Relaxed point defects in K2CuAs (Cmcm)

Each is one defect in a periodic cell, named by the atoms that it adds and removes. Nearby atoms may have rearranged, and its site needn't be the most stable one. Unless it was free, the lattice is the bulk crystal's, which may come from another functional.

As in place of one Cu atom (As13Cu11K24, charge +1, atomic moments summing to 0.6 μB), loosely relaxed in r2SCAN:
48
Lattice="10.0276 0 0 0 0 11.7 5.0138 -11.3471 0" pbc="T T T"
Cu 10.001 -7.558 -0.001
Cu 5.035 -3.799 0.043
K 11.722 -10.219 1.416
As 10.085 -5.738 1.449
K 8.455 -10.24 1.492
As 5.141 -9.803 1.479
K 3.367 -6.46 1.477
K 6.777 -6.462 1.45
K 1.689 -2.611 1.501
K 8.343 -2.607 1.47
As 5.019 -1.974 1.478
Cu 10.075 -7.538 2.922
Cu 5.038 -3.797 2.919
Cu 0.093 -0.024 3.174
As 5.066 -5.633 4.35
As 10.053 -9.336 4.4
K 6.76 -8.661 4.42
K 13.351 -8.695 4.408
K 8.374 -4.914 4.384
K 11.765 -4.917 4.371
K 3.352 -1.117 4.407
K 6.721 -1.103 4.402
As 10.035 -1.877 4.508
Cu 5.051 -3.808 5.796
Cu 10.074 -7.544 5.883
Cu 10.007 -0.039 5.943
K 3.377 -6.38 7.249
K 8.336 -10.246 7.31
K 11.694 -10.248 7.333
As 4.999 -9.52 7.312
K 6.761 -6.457 7.334
As 10.088 -5.737 7.344
K 1.74 -2.727 7.305
K 8.313 -2.745 7.318
As 5.022 -2.018 7.283
Cu 5.026 -11.32 8.765
Cu 10.01 -7.561 8.774
Cu 5.032 -3.798 8.773
K 13.125 -8.402 10.074
As 9.908 -9.365 10.235
As 10.129 -1.863 10.22
K 6.602 -1.182 10.188
K 3.354 -1.11 10.234
K 6.605 -8.687 10.262
As 5.027 -5.584 10.258
K 8.343 -4.939 10.259
K 11.753 -4.886 10.274
As 14.33 -11.146 11.239

K in place of one As atom (As11Cu12K25, charge +2), relaxed in r2SCAN:
48
Lattice="10.0276 0 0 0 0 11.7 5.0138 -11.3471 0" pbc="T T T"
Cu 10.008 -7.629 0.041
Cu 10.019 -0.118 0.254
K 8.379 -10.408 1.464
K 11.669 -10.37 1.466
K 5.09 -8.462 1.467
K 3.134 -5.905 1.463
K 6.883 -5.837 1.461
As 10.025 -5.78 1.464
K 1.677 -2.693 1.462
K 8.355 -2.68 1.461
As 5.015 -2.1 1.461
Cu 10.014 -0.121 2.678
Cu 10.007 -7.628 2.887
Cu 4.999 -3.811 3.028
As 5.005 -5.79 4.275
As 10.033 -1.747 4.339
As 10.017 -9.444 4.357
K 11.686 -4.927 4.447
K 3.333 -1.186 4.398
K 6.698 -1.185 4.396
K 8.363 -4.917 4.456
K 13.207 -8.672 4.637
K 6.846 -8.658 4.653
Cu 5.014 -3.915 5.689
Cu 5.016 -11.325 5.812
Cu 10.032 -7.654 5.854
K 8.355 -10.391 7.311
K 11.681 -10.387 7.312
As 5.01 -9.564 7.306
K 3.345 -6.395 7.314
K 6.664 -6.389 7.314
As 10.028 -5.847 7.315
K 1.659 -2.679 7.311
K 8.379 -2.663 7.312
As 5.022 -2.255 7.316
Cu 5.023 -11.33 8.796
Cu 10.032 -7.657 8.773
Cu 5.016 -3.915 8.945
K 6.841 -8.668 9.968
K 13.214 -8.685 9.987
K 8.363 -4.918 10.172
K 11.686 -4.926 10.18
K 3.334 -1.185 10.228
K 6.696 -1.179 10.237
As 10.019 -9.446 10.272
As 10.035 -1.74 10.285
As 5.002 -5.796 10.352
Cu 4.997 -3.814 11.598

K in place of one As atom (As11Cu12K25, charge -2), relaxed in r2SCAN:
48
Lattice="10.0276 0 0 0 0 11.7 5.0138 -11.3471 0" pbc="T T T"
Cu 9.99 -7.614 0.073
Cu 0.245 -0.49 0.277
K 5.071 -9.03 1.367
K 8.419 -10.329 1.456
K 11.616 -10.314 1.457
K 3.199 -6.121 1.452
K 6.78 -5.919 1.459
As 10.004 -5.7 1.457
K 1.838 -2.845 1.48
K 8.414 -2.657 1.458
As 5.11 -2.073 1.451
Cu 0.27 -0.448 2.629
Cu 10.057 -7.613 2.832
Cu 4.993 -3.713 3.079
K 3.231 -1.067 4.315
K 6.736 -1.063 4.336
As 10.086 -9.353 4.428
As 4.971 -5.609 4.41
K 8.354 -4.861 4.396
K 11.65 -4.935 4.425
As 9.976 -1.813 4.544
K 6.88 -8.585 4.57
K 13.276 -8.639 4.564
Cu 4.991 -3.726 5.805
Cu 5.018 -11.336 5.962
Cu 10.004 -7.615 5.965
K 8.297 -10.341 7.3
K 11.72 -10.331 7.294
As 5.014 -9.424 7.309
K 3.293 -6.383 7.288
K 6.677 -6.377 7.293
As 10.004 -5.71 7.316
K 1.703 -2.701 7.297
K 8.301 -2.694 7.31
As 5.005 -1.948 7.299
Cu 5.009 -11.326 8.667
Cu 9.982 -7.621 8.656
Cu 4.987 -3.723 8.791
K 6.824 -8.555 10.011
K 13.153 -8.574 9.988
As 9.996 -1.835 10.049
As 9.965 -9.373 10.178
As 4.947 -5.605 10.184
K 8.329 -4.861 10.205
K 11.635 -4.89 10.197
K 3.229 -1.064 10.294
K 6.743 -1.031 10.266
Cu 5.001 -3.709 11.518

K in place of one As atom (As11Cu12K25, charge +1, atomic moments summing to 0.6 μB), relaxed in r2SCAN:
48
Lattice="10.0276 0 0 0 0 11.7 5.0138 -11.3471 0" pbc="T T T"
Cu 10.007 -7.625 0.043
Cu 10.056 -0.347 0.271
K 8.36 -10.386 1.462
K 11.676 -10.346 1.468
K 5.057 -8.791 1.469
K 3.192 -5.997 1.46
K 6.843 -5.974 1.462
As 10.028 -5.774 1.466
K 1.707 -2.767 1.462
K 8.332 -2.739 1.457
As 5.025 -2.06 1.46
Cu 10.058 -0.349 2.652
Cu 10.002 -7.623 2.892
Cu 5.027 -3.762 3.035
As 5.006 -5.689 4.335
As 10.015 -9.441 4.359
K 8.365 -4.91 4.445
K 11.68 -4.918 4.432
K 3.304 -1.149 4.378
K 6.722 -1.145 4.385
As 10.028 -1.806 4.465
K 6.849 -8.605 4.646
K 13.205 -8.612 4.635
Cu 5 -3.821 5.748
Cu 5.016 -11.333 5.887
Cu 10.033 -7.653 5.853
K 8.343 -10.369 7.311
K 11.703 -10.363 7.314
As 5.015 -9.501 7.314
K 3.341 -6.366 7.315
K 6.658 -6.361 7.31
As 10.024 -5.854 7.315
K 1.679 -2.709 7.312
K 8.349 -2.702 7.313
As 5.015 -2.105 7.311
Cu 5.02 -11.334 8.741
Cu 10.032 -7.656 8.775
Cu 5.001 -3.819 8.876
K 6.85 -8.598 9.977
K 13.209 -8.623 9.992
K 8.361 -4.912 10.181
K 11.675 -4.92 10.196
As 10.016 -1.811 10.16
K 3.291 -1.145 10.246
K 6.709 -1.135 10.244
As 10.017 -9.442 10.272
As 5.002 -5.688 10.287
Cu 5.022 -3.762 11.586

K in place of one As atom (As11Cu12K25, charge -1, atomic moments summing to 0.5 μB), relaxed in r2SCAN:
48
Lattice="10.0276 0 0 0 0 11.7 5.0138 -11.3471 0" pbc="T T T"
Cu 9.985 -7.593 0.035
Cu 0.273 -0.519 0.276
K 8.376 -10.354 1.449
K 5.044 -9.069 1.379
K 8.423 -2.672 1.447
As 5.121 -2.052 1.444
K 11.574 -10.279 1.457
K 3.23 -6.1 1.455
K 6.789 -5.97 1.456
As 10.027 -5.723 1.451
K 1.869 -2.871 1.474
Cu 0.259 -0.501 2.633
Cu 9.999 -7.596 2.856
Cu 5.014 -3.712 3.049
K 3.262 -1.077 4.328
K 6.759 -1.07 4.338
As 10.027 -9.364 4.41
As 4.967 -5.589 4.401
K 8.34 -4.863 4.412
K 11.644 -4.911 4.425
K 6.831 -8.574 4.559
K 13.228 -8.601 4.594
As 10.016 -1.819 4.561
Cu 4.996 -3.717 5.8
Cu 10.003 -7.61 5.932
Cu 5.015 -11.322 5.959
K 8.301 -10.325 7.297
K 11.727 -10.327 7.299
As 5.017 -9.415 7.305
K 3.296 -6.357 7.291
K 6.65 -6.354 7.297
As 9.992 -5.745 7.312
K 1.705 -2.698 7.304
K 8.311 -2.69 7.307
As 5.011 -1.947 7.298
Cu 5.019 -11.31 8.67
Cu 9.992 -7.614 8.686
Cu 4.982 -3.721 8.79
K 6.824 -8.552 10.02
K 13.187 -8.564 9.978
As 10.002 -1.825 10.045
As 9.993 -9.38 10.198
As 4.955 -5.593 10.193
K 8.326 -4.859 10.199
K 11.638 -4.889 10.193
K 3.244 -1.079 10.283
K 6.741 -1.055 10.269
Cu 5.01 -3.713 11.539

Cu in place of one As atom (As11Cu13K24, charge +2), relaxed in r2SCAN:
48
Lattice="10.0276 0 0 0 0 11.7 5.0138 -11.3471 0" pbc="T T T"
Cu 10.021 -7.578 0.025
Cu 10.006 -0.072 0.205
K 8.346 -10.286 1.466
K 11.683 -10.27 1.463
Cu 4.975 -9.435 1.461
K 6.776 -6.356 1.462
K 3.265 -6.342 1.463
As 10.033 -5.755 1.464
K 1.754 -2.794 1.464
K 8.286 -2.793 1.465
As 5.025 -1.995 1.46
Cu 9.997 -0.069 2.724
Cu 10.017 -7.579 2.904
Cu 5.032 -3.798 2.928
As 5.025 -5.662 4.323
As 10.029 -1.712 4.294
As 10.012 -9.375 4.379
K 8.346 -4.911 4.401
K 11.724 -4.916 4.405
K 3.365 -1.128 4.387
K 6.673 -1.121 4.386
K 6.768 -8.633 4.495
K 13.272 -8.632 4.497
Cu 5.035 -11.286 5.769
Cu 10.001 -7.562 5.849
Cu 4.988 -3.822 5.755
K 8.356 -10.259 7.312
K 11.686 -10.253 7.314
As 5.017 -9.567 7.308
K 3.345 -6.404 7.312
K 6.703 -6.403 7.314
As 10.036 -5.75 7.313
K 1.697 -2.64 7.319
K 8.341 -2.636 7.307
As 5.018 -2.098 7.313
Cu 5.035 -11.286 8.847
Cu 9.998 -7.565 8.775
Cu 4.989 -3.822 8.873
K 6.765 -8.639 10.137
K 13.274 -8.641 10.128
K 8.346 -4.906 10.223
K 11.724 -4.918 10.226
K 3.365 -1.124 10.24
K 6.675 -1.121 10.238
As 10.012 -9.374 10.251
As 5.025 -5.666 10.301
As 10.033 -1.707 10.331
Cu 5.028 -3.802 11.698

Cu in place of one As atom (As11Cu13K24, charge -2), relaxed in r2SCAN:
48
Lattice="10.0276 0 0 0 0 11.7 5.0138 -11.3471 0" pbc="T T T"
Cu 9.935 -0.229 0.278
K 11.717 -10.226 1.442
K 6.701 -6.348 1.44
As 10.041 -5.722 1.447
K 1.705 -2.694 1.42
K 8.343 -10.239 1.467
Cu 5.005 -9.502 1.456
K 3.353 -6.354 1.462
K 8.337 -2.678 1.487
As 5.035 -2.046 1.453
Cu 0.151 -0.225 2.635
Cu 10.064 -7.542 2.907
Cu 5.024 -3.775 2.994
K 13.478 -8.803 4.255
K 6.751 -8.676 4.344
K 3.23 -1.069 4.313
K 6.707 -1.073 4.336
As 10.099 -9.308 4.437
K 8.352 -4.876 4.387
K 11.718 -4.9 4.387
As 5.021 -5.558 4.475
As 9.961 -1.774 4.472
Cu 10.042 -7.544 5.937
Cu 5.021 -3.736 5.918
Cu 10.011 -0.013 5.962
K 8.279 -10.24 7.305
K 11.733 -10.232 7.299
As 4.999 -9.453 7.307
K 3.304 -6.486 7.27
K 6.735 -6.507 7.336
As 10.036 -5.68 7.324
K 1.699 -2.68 7.299
K 8.288 -2.695 7.313
As 4.999 -1.862 7.295
Cu 10.001 -7.554 8.699
Cu 5.029 -3.727 8.688
Cu 10 -0.012 8.655
As 5.017 -5.553 10.126
As 10.048 -1.777 10.141
As 9.925 -9.334 10.179
K 13.278 -8.673 10.25
K 8.348 -4.862 10.234
K 11.721 -4.887 10.215
K 3.296 -1.081 10.278
K 6.763 -1.046 10.279
K 6.56 -8.792 10.365
Cu 5.054 -3.769 11.606
Cu 10.009 -7.555 11.698

Cu in place of one As atom (As11Cu13K24, charge -4), relaxed in r2SCAN:
48
Lattice="10.0276 0 0 0 0 11.7 5.0138 -11.3471 0" pbc="T T T"
Cu 0.104 -0.108 0.166
K 11.791 -10.197 1.425
K 3.369 -6.322 1.44
As 10.026 -5.729 1.415
K 8.291 -10.213 1.487
Cu 5.051 -9.463 1.455
K 6.671 -6.3 1.453
K 1.676 -2.658 1.455
K 8.406 -2.598 1.463
As 5.054 -2.084 1.48
Cu 10.01 -7.57 2.845
Cu 10.055 -0.085 2.765
Cu 5.048 -3.738 3.116
K 6.668 -8.664 4.334
K 13.372 -8.667 4.315
K 3.214 -1.048 4.31
K 6.803 -1.008 4.305
As 10.033 -9.305 4.419
K 11.717 -4.981 4.39
K 8.35 -4.925 4.375
As 10.024 -1.998 4.414
As 5.019 -5.572 4.553
Cu 10.012 -0.008 5.642
Cu 4.997 -3.711 5.944
Cu 10.007 -7.583 5.966
K 8.299 -10.243 7.306
K 11.741 -10.239 7.301
As 5.008 -9.642 7.273
K 3.296 -6.526 7.32
K 6.729 -6.542 7.331
K 1.678 -2.663 7.299
K 8.31 -2.664 7.276
As 4.99 -1.814 7.279
As 10.022 -5.718 7.358
Cu 5.006 -3.681 8.685
Cu 10.002 -7.579 8.764
Cu 10.003 -0.016 8.872
As 4.997 -5.543 10.092
As 10.041 -9.402 10.192
K 8.301 -4.879 10.245
K 11.7 -4.911 10.228
As 9.988 -1.95 10.164
K 6.721 -8.689 10.291
K 13.399 -8.714 10.268
K 6.743 -1.084 10.281
K 3.195 -1.035 10.31
Cu 4.993 -3.715 11.522
Cu 9.996 -7.586 11.682

Cu in place of one As atom (As11Cu13K24, charge -1, atomic moments summing to 0.4 μB), relaxed in r2SCAN:
48
Lattice="10.0276 0 0 0 0 11.7 5.0138 -11.3471 0" pbc="T T T"
Cu 9.999 -7.561 0.007
Cu 10.021 -0.264 0.284
K 6.701 -6.348 1.447
As 10.043 -5.734 1.448
K 1.722 -2.737 1.442
As 5.029 -2.004 1.447
K 8.317 -10.254 1.46
K 11.731 -10.242 1.451
Cu 4.997 -9.517 1.456
K 3.363 -6.353 1.46
K 8.327 -2.712 1.465
Cu 10.085 -0.254 2.64
Cu 10.04 -7.552 2.897
Cu 5.024 -3.751 2.969
K 6.711 -8.681 4.336
K 13.411 -8.736 4.305
K 3.278 -1.086 4.344
As 10.044 -9.341 4.39
As 5.029 -5.543 4.442
K 8.354 -4.876 4.402
K 11.722 -4.891 4.399
K 6.716 -1.089 4.35
As 10.009 -1.754 4.477
Cu 10.027 -7.558 5.875
Cu 5.019 -3.729 5.895
Cu 5.025 -11.339 5.964
K 8.3 -10.228 7.309
K 11.731 -10.224 7.303
As 5.009 -9.436 7.306
K 3.317 -6.451 7.285
K 6.717 -6.468 7.329
As 10.033 -5.735 7.313
K 1.699 -2.688 7.301
K 8.296 -2.694 7.311
As 5.002 -1.877 7.299
Cu 15.022 -11.339 8.652
Cu 5.012 -3.727 8.706
Cu 10.006 -7.559 8.754
As 10.013 -1.757 10.139
As 9.981 -9.355 10.222
As 5.011 -5.546 10.158
K 8.343 -4.874 10.216
K 11.717 -4.88 10.208
K 6.628 -8.733 10.312
K 13.329 -8.676 10.265
K 3.286 -1.094 10.259
K 6.724 -1.072 10.26
Cu 5.033 -3.744 11.613

Cu in place of one As atom (As11Cu13K24, charge -3, atomic moments summing to 0.5 μB), relaxed in r2SCAN:
48
Lattice="10.0276 0 0 0 0 11.7 5.0138 -11.3471 0" pbc="T T T"
Cu 10.061 -0.181 0.22
K 11.766 -10.205 1.438
K 6.682 -6.348 1.44
As 10.036 -5.718 1.436
K 1.69 -2.674 1.441
K 8.303 -10.22 1.467
Cu 5.023 -9.5 1.454
K 3.359 -6.362 1.457
K 8.387 -2.621 1.467
As 5.05 -2.041 1.466
Cu 0.089 -0.168 2.701
Cu 10.039 -7.558 2.875
Cu 5.056 -3.757 3.026
K 6.702 -8.689 4.329
K 13.415 -8.735 4.308
K 3.22 -1.055 4.313
K 6.751 -1.033 4.328
As 10.059 -9.311 4.428
K 8.356 -4.899 4.37
K 11.715 -4.925 4.381
As 5.021 -5.553 4.501
As 9.99 -1.86 4.479
Cu 10.008 -7.562 5.944
Cu 5.012 -3.717 5.92
Cu 10 -0.047 5.937
K 8.285 -10.242 7.302
K 11.737 -10.235 7.304
As 5.005 -9.494 7.303
K 3.306 -6.502 7.293
K 6.739 -6.52 7.326
As 10.036 -5.698 7.332
K 1.696 -2.695 7.301
K 8.281 -2.71 7.295
As 4.988 -1.839 7.29
Cu 10.004 -7.562 8.726
Cu 5 -3.705 8.691
Cu 10.02 -0.042 8.679
As 5.005 -5.538 10.119
As 10.006 -1.852 10.129
As 9.978 -9.36 10.182
K 8.339 -4.867 10.244
K 11.71 -4.899 10.228
K 6.64 -8.733 10.297
K 13.346 -8.705 10.26
K 3.231 -1.059 10.288
K 6.741 -1.059 10.272
Cu 5.023 -3.74 11.589
Cu 10.021 -7.57 11.698
